Relaxed structures: Fm-3m SrS(100) on I4/mcm RbN3(001)

2 cells of SrS(100) on 1 of RbN3(001), with [010] along [010]; the film is strained by +3.8% and +3.8% in the plane and −1.2% along its normal. The learned potential PET-MAD placed the film on the substrate, for up to three pairs of terminations. DFT then relaxed up to 6 Å on each side of the interface, with the rest of the substrate held and the rest of the film rigid, and the same atoms of each slab alone.

The interface (30 N, 10 Rb, 12 S and 12 Sr atoms), relaxed in r2SCAN+rVV10:
64
Lattice="6.255 0 0 0 6.255 0 0 0 50.4" pbc="T T F"
N 2.306 0.82 7.627
N 3.976 5.418 7.631
N 3.142 6.248 7.626
Rb 0.009 -0.001 9.159
Rb 3.133 3.125 9.156
N 3.957 0.828 10.991
N 0.837 2.294 11.049
N 2.3 5.416 10.994
N 3.128 6.25 10.989
N 0.006 3.126 11.062
N 5.429 3.956 11.064
Rb 0 0 12.91
Rb 3.127 3.127 12.91
N 3.127 0 14.749
N 2.291 0.836 14.749
N 5.419 2.291 14.749
N 0 3.127 14.749
N 0.836 3.964 14.749
N 3.964 5.419 14.749
Rb 0 0 16.588
Rb 3.127 3.127 16.588
N 3.127 0 18.428
N 3.964 0.836 18.428
N 0.836 2.291 18.428
N 0 3.127 18.428
N 5.419 3.964 18.428
N 2.291 5.419 18.428
Rb 6.253 0 20.282
Rb 3.127 3.125 20.282
N 6.243 3.116 22.14
N 0.821 3.949 22.13
N 2.292 0.829 22.165
N 5.411 2.283 22.157
N 3.957 5.419 22.166
N 3.125 6.251 22.165
Rb 3.091 3.137 24.003
Rb 0.01 6.219 24.004
N 3.189 0.061 25.42
N 4.017 0.889 25.437
N 2.361 5.487 25.418
S 1.582 1.697 27.848
S 4.824 4.71 27.849
Sr 4.769 1.642 27.929
Sr 1.636 4.765 27.934
Sr 1.631 1.646 30.83
Sr 4.772 4.76 30.83
S 4.753 1.627 30.861
S 1.65 4.779 30.862
S 1.638 1.639 33.824
Sr 4.765 1.639 33.824
Sr 1.638 4.767 33.824
S 4.765 4.767 33.824
Sr 1.638 1.639 36.8
S 4.765 1.639 36.8
S 1.638 4.767 36.8
Sr 4.765 4.767 36.8
S 1.638 1.64 39.777
Sr 4.772 1.644 39.787
Sr 1.645 4.771 39.787
S 4.765 4.767 39.777
Sr 1.638 1.64 42.688
S 4.766 1.64 42.742
S 1.638 4.767 42.742
Sr 4.766 4.767 42.688

The strained slab of Fm-3m SrS(100) alone (12 S and 12 Sr atoms), relaxed in r2SCAN+rVV10:
24
Lattice="6.255 0 0 0 6.255 0 0 0 28" pbc="T T F"
S 1.635 1.639 6.571
Sr 4.762 1.638 6.624
Sr 1.635 4.765 6.624
S 4.763 4.766 6.571
Sr 1.635 1.639 9.523
S 4.761 1.64 9.535
S 1.634 4.767 9.535
Sr 4.762 4.766 9.523
S 1.634 1.639 12.511
Sr 4.761 1.639 12.511
Sr 1.634 4.766 12.511
S 4.761 4.766 12.511
Sr 1.634 1.639 15.487
S 4.761 1.639 15.487
S 1.634 4.766 15.487
Sr 4.761 4.766 15.487
S 1.634 1.639 18.464
Sr 4.769 1.643 18.474
Sr 1.641 4.771 18.474
S 4.761 4.767 18.464
Sr 1.634 1.639 21.375
S 4.762 1.639 21.429
S 1.634 4.766 21.429
Sr 4.762 4.766 21.375

The interface (30 N, 10 Rb, 12 S and 12 Sr atoms), relaxed in r2SCAN+rVV10:
64
Lattice="6.255 0 0 0 6.255 0 0 0 50.4" pbc="T T F"
Rb 0.004 6.223 7.301
N 4.026 0.763 8.919
N 0.771 2.215 8.898
N 0.013 3.112 8.928
N 2.243 5.487 8.931
N 3.134 6.253 8.925
N 5.507 4.008 8.957
Rb 3.127 3.127 10.653
Rb 0.002 0.003 10.882
N 3.127 0 12.659
N 2.291 0.836 12.659
N 5.419 2.291 12.659
N 0 3.127 12.659
N 0.836 3.964 12.659
N 3.964 5.419 12.659
Rb 0 0 14.498
Rb 3.127 3.127 14.498
N 3.127 0 16.338
N 3.964 0.836 16.338
N 0.836 2.291 16.338
N 0 3.127 16.338
N 5.419 3.964 16.338
N 2.291 5.419 16.338
Rb 0 0 18.177
Rb 3.127 3.127 18.177
N 5.435 2.334 20.008
N 3.963 5.416 20.032
N 3.139 0 20.06
N 2.315 0.842 20.09
N 0.018 3.161 20.052
N 0.854 3.987 20.094
Rb 6.219 0.096 21.791
Rb 3.181 3.047 22.136
N 0.155 2.895 23.266
N 3.597 0.026 23.363
N 0.023 2.459 24.362
N 3.236 5.833 24.397
Rb 6.125 5.311 25.237
N 2.901 5.359 25.418
N 6.14 2.052 25.452
S 2.943 2.103 28.181
Sr 6.069 2.102 28.221
Sr 2.942 5.229 28.213
S 6.063 5.218 28.252
Sr 2.941 2.1 31.15
S 6.069 2.098 31.177
S 2.939 5.228 31.174
Sr 6.068 5.226 31.199
S 2.94 2.099 34.154
Sr 6.068 2.099 34.154
Sr 2.94 5.227 34.154
S 6.068 5.227 34.154
Sr 2.94 2.099 37.13
S 6.068 2.099 37.13
S 2.94 5.227 37.13
Sr 6.068 5.227 37.13
S 2.94 2.1 40.107
Sr 6.075 2.104 40.117
Sr 2.948 5.231 40.117
S 6.068 5.228 40.107
Sr 2.941 2.1 43.018
Sr 6.068 5.227 43.018
S 6.068 2.1 43.072
S 2.941 5.227 43.072
